Relaxed structures: Nb7Fe6

Films of Nb7Fe6 with (10-11) faces were cut to different thicknesses. Each has the bulk's composition, and bare surfaces. The in-plane lattice was held at the bulk's, and all atoms relaxed.

Nb7Fe6 (R-3m), spin-polarized, relaxed in r2SCAN:
{"group": "R-3m", "cell": {"a": 4.966, "c": 27.503}, "sites": [["Fe", "18h", 0.0065, 0.5033, 0.4104], ["Nb", "3a", 0, 0, 0], ["Nb", "6c", 0, 0, 0.1654], ["Nb", "6c", 0, 0, 0.3503], ["Nb", "6c", 0, 0, 0.4537]]}

The (10-11) surface of Nb7Fe6 (R-3m), 4.2 Å film, spin-polarized, relaxed in r2SCAN:
13
Lattice="4.9653 0 0 -2.4826 9.2804 0 0 0 16.7846" pbc="T T F"
Fe 0 6.642 6.709
Nb 2.483 5.427 6.812
Nb 2.483 8.22 7.1
Fe 1.184 1.554 7.804
Fe 3.781 1.554 7.804
Nb 0 4.219 7.844
Nb 0 8.574 8.392
Nb 2.483 3.649 8.94
Fe -1.298 6.315 8.981
Fe 1.298 6.315 8.981
Nb 2.483 8.929 9.685
Nb 0 2.442 9.973
Fe 2.483 1.226 10.076

The (10-11) surface of Nb7Fe6 (R-3m), 4.2 Å film, spin-polarized, relaxed in PBEsol:
13
Lattice="4.9103 0 0 -2.4551 8.9016 0 0 0 16.7846" pbc="T T F"
Fe 0 6.575 6.577
Nb 2.455 5.414 6.7
Nb 2.455 8.224 7.105
Nb 0 3.925 7.72
Fe 1.217 1.606 8.191
Fe 3.693 1.606 8.191
Nb 0 8.224 8.392
Fe -1.238 5.941 8.594
Fe 1.238 5.941 8.594
Nb 2.455 3.622 9.065
Nb 2.455 8.225 9.679
Nb 0 2.134 10.085
Fe 2.455 0.972 10.208

The (10-11) surface of Nb7Fe6 (R-3m), 8.4 Å film, spin-polarized, relaxed in r2SCAN:
26
Lattice="4.9653 0 0 -2.4826 9.2804 0 0 0 20.9826" pbc="T T F"
Fe 0 6.569 6.562
Nb 2.483 5.313 6.724
Nb 2.483 8.072 6.972
Nb 0 4.143 7.795
Fe 1.202 1.589 7.926
Fe 3.764 1.589 7.926
Nb 0 8.593 8.233
Fe -1.254 6.382 8.823
Fe 1.254 6.382 8.823
Nb 2.483 3.797 9.12
Nb 2.483 8.773 9.801
Fe 2.483 1.099 10.052
Nb 0 2.304 10.255
Nb 0 4.859 10.728
Fe 2.483 6.064 10.931
Nb 0 7.67 11.182
Nb 2.483 3.366 11.863
Fe 1.254 0.78 12.159
Fe 3.712 0.78 12.159
Nb 2.483 7.85 12.749
Fe -1.202 5.574 13.057
Fe 1.202 5.574 13.057
Nb 0 3.019 13.188
Nb 0 8.371 14.01
Nb 2.483 1.85 14.258
Fe 0 0.593 14.42

The (10-11) surface of Nb7Fe6 (R-3m), 8.4 Å film, spin-polarized, relaxed in PBEsol:
26
Lattice="4.9103 0 0 -2.4551 8.9016 0 0 0 20.9826" pbc="T T F"
Nb 2.455 5.333 6.787
Fe 0 6.174 6.816
Nb 2.455 7.953 7.038
Nb 0 3.881 7.763
Fe 1.183 1.528 8.041
Fe 3.727 1.528 8.041
Nb 0 8.257 8.214
Fe -1.248 6.125 8.853
Fe 1.248 6.125 8.853
Nb 2.455 3.665 9.111
Nb 2.455 8.366 9.845
Fe 2.455 1.08 10.131
Nb 0 2.148 10.291
Nb 0 4.722 10.692
Fe 2.455 5.79 10.851
Nb 0 7.406 11.137
Nb 2.455 3.205 11.872
Fe 1.248 0.746 12.129
Fe 3.663 0.746 12.129
Nb 2.455 7.515 12.768
Fe -1.183 5.343 12.942
Fe 1.183 5.343 12.942
Nb 0 2.99 13.22
Nb 0 7.819 13.944
Fe 0 0.696 14.166
Nb 2.455 1.537 14.196

The (10-11) surface of Nb7Fe6 (R-3m), 12.6 Å film, spin-polarized, relaxed in r2SCAN:
39
Lattice="4.9653 0 0 -2.4826 9.2804 0 0 0 25.1806" pbc="T T F"
Fe 0 6.529 6.522
Nb 2.483 5.268 6.691
Nb 2.483 8.035 6.922
Nb 0 4.111 7.8
Fe 1.202 1.576 7.924
Fe 3.764 1.576 7.924
Nb 0 8.573 8.182
Fe -1.253 6.357 8.781
Fe 1.253 6.357 8.781
Nb 2.483 3.777 9.099
Nb 2.483 8.761 9.736
Fe 2.483 1.082 10.056
Nb 0 2.293 10.272
Nb 0 4.825 10.719
Fe 2.483 6.015 10.864
Nb 0 7.636 11.075
Nb 2.483 3.371 11.88
Fe 1.267 0.782 12.157
Fe 3.699 0.782 12.157
Nb 2.483 7.869 12.59
Fe -1.216 5.675 13.024
Fe 1.216 5.675 13.024
Nb 0 3.085 13.3
Nb 0 8.101 14.105
Fe 0 0.442 14.317
Nb 2.483 1.632 14.462
Nb 2.483 4.164 14.909
Fe 0 5.374 15.125
Nb 2.483 6.976 15.444
Nb 0 2.68 16.081
Fe 1.229 0.1 16.4
Fe 3.736 0.1 16.4
Nb 0 7.164 16.999
Fe -1.281 4.88 17.256
Fe 1.281 4.88 17.256
Nb 2.483 2.346 17.38
Nb 2.483 7.702 18.259
Nb 0 1.189 18.489
Fe 0 9.208 18.658

The (10-11) surface of Nb7Fe6 (R-3m), 12.6 Å film, spin-polarized, relaxed in PBEsol:
39
Lattice="4.9103 0 0 -2.4551 8.9016 0 0 0 25.1806" pbc="T T F"
Nb 2.455 5.289 6.776
Fe 0 6.143 6.794
Nb 2.455 7.926 7.019
Nb 0 3.875 7.773
Fe 1.174 1.525 8.071
Fe 3.736 1.525 8.071
Nb 0 8.245 8.175
Fe -1.246 6.109 8.841
Fe 1.246 6.109 8.841
Nb 2.455 3.653 9.125
Nb 2.455 8.364 9.79
Fe 2.455 1.053 10.134
Nb 0 2.158 10.326
Nb 0 4.724 10.735
Fe 2.455 5.735 10.858
Nb 0 7.374 11.068
Nb 2.455 3.194 11.896
Fe 1.26 0.759 12.173
Fe 3.65 0.759 12.173
Nb 2.455 7.547 12.59
Fe -1.195 5.434 13.008
Fe 1.195 5.434 13.008
Nb 0 2.999 13.284
Nb 0 7.72 14.112
Fe 0 0.458 14.323
Nb 2.455 1.469 14.446
Nb 2.455 4.035 14.855
Fe 0 5.14 15.047
Nb 2.455 6.731 15.39
Nb 0 2.54 16.055
Fe 1.209 0.084 16.34
Fe 3.701 0.084 16.34
Nb 0 6.85 17.006
Fe -1.281 4.668 17.109
Fe 1.281 4.668 17.109
Nb 2.455 2.318 17.407
Nb 2.455 7.168 18.162
Fe 2.455 0.05 18.386
Nb 0 0.904 18.405
